Relaxed surfaces of ScO2Ga2 (R-3m)

Miller indices refer to the conventional cell with roughly a = 3.1 Å, c = 26.5 Å. A slab's termination, or an adsorbate's site, needn't be the most stable one. Unless it was free, the lattice is the bulk crystal's, which may come from another functional.

A (0001) slab (4 Ga, 4 O and 2 Sc atoms), relaxed in r2SCAN:
10
Lattice="3.1037 0 0 -1.5518 2.6879 0 0 0 30.1587" pbc="T T F"
Ga 0 0 7.468
O 0 0 9.479
Sc 1.552 0.896 10.571
O 0 1.792 11.643
Ga 0 1.792 13.676
Ga 0 1.792 16.482
O 0 1.792 18.516
Sc 0 0 19.588
O 1.552 0.896 20.68
Ga 1.552 0.896 22.691
